Relaxed surfaces of ThNiC2 (Amm2)

Miller indices refer to the conventional cell with roughly a = 3.8 Å, b = 4.6 Å, c = 6.2 Å. A slab's termination, or an adsorbate's site, needn't be the most stable one. Unless it was free, the lattice is the bulk crystal's, which may come from another functional.

A (111) slab with N added as an adsorbate (C12NNi6Th6), relaxed in RPBE with the first 10 atoms held:
25
Lattice="-2.6832 5.3616 0 -4.968 -5.3616 0 0 0 22.2049" pbc="T T F"
C -4.579 0.967 7.048
C -0.753 0.967 7.048
C -7.55 -0.026 7.365
C -3.724 -0.026 7.365
Th -3.769 -2.827 7.594
Th -2.627 2.535 7.594
Ni -5.715 -0.423 7.849
Ni -1.89 -0.423 7.849
C -5.74 -1.799 9.234
C -1.914 -1.799 9.234
C -4.894 -2.606 10.028
C -3.753 2.739 10.014
Th -3.867 0.033 10.17
Th -0.068 0.025 10.181
Ni -3.017 -2.932 10.519
Ni -1.864 2.461 10.508
C -1.971 1.041 11.843
C -5.782 1.008 11.903
C -1.231 0.103 12.59
C -4.983 0.17 12.656
Ni -3.136 -0.285 12.884
Th -5.088 -2.585 12.988
Ni -6.931 -0.195 12.967
Th -3.766 2.797 12.973
N -1.939 3.447 13.937
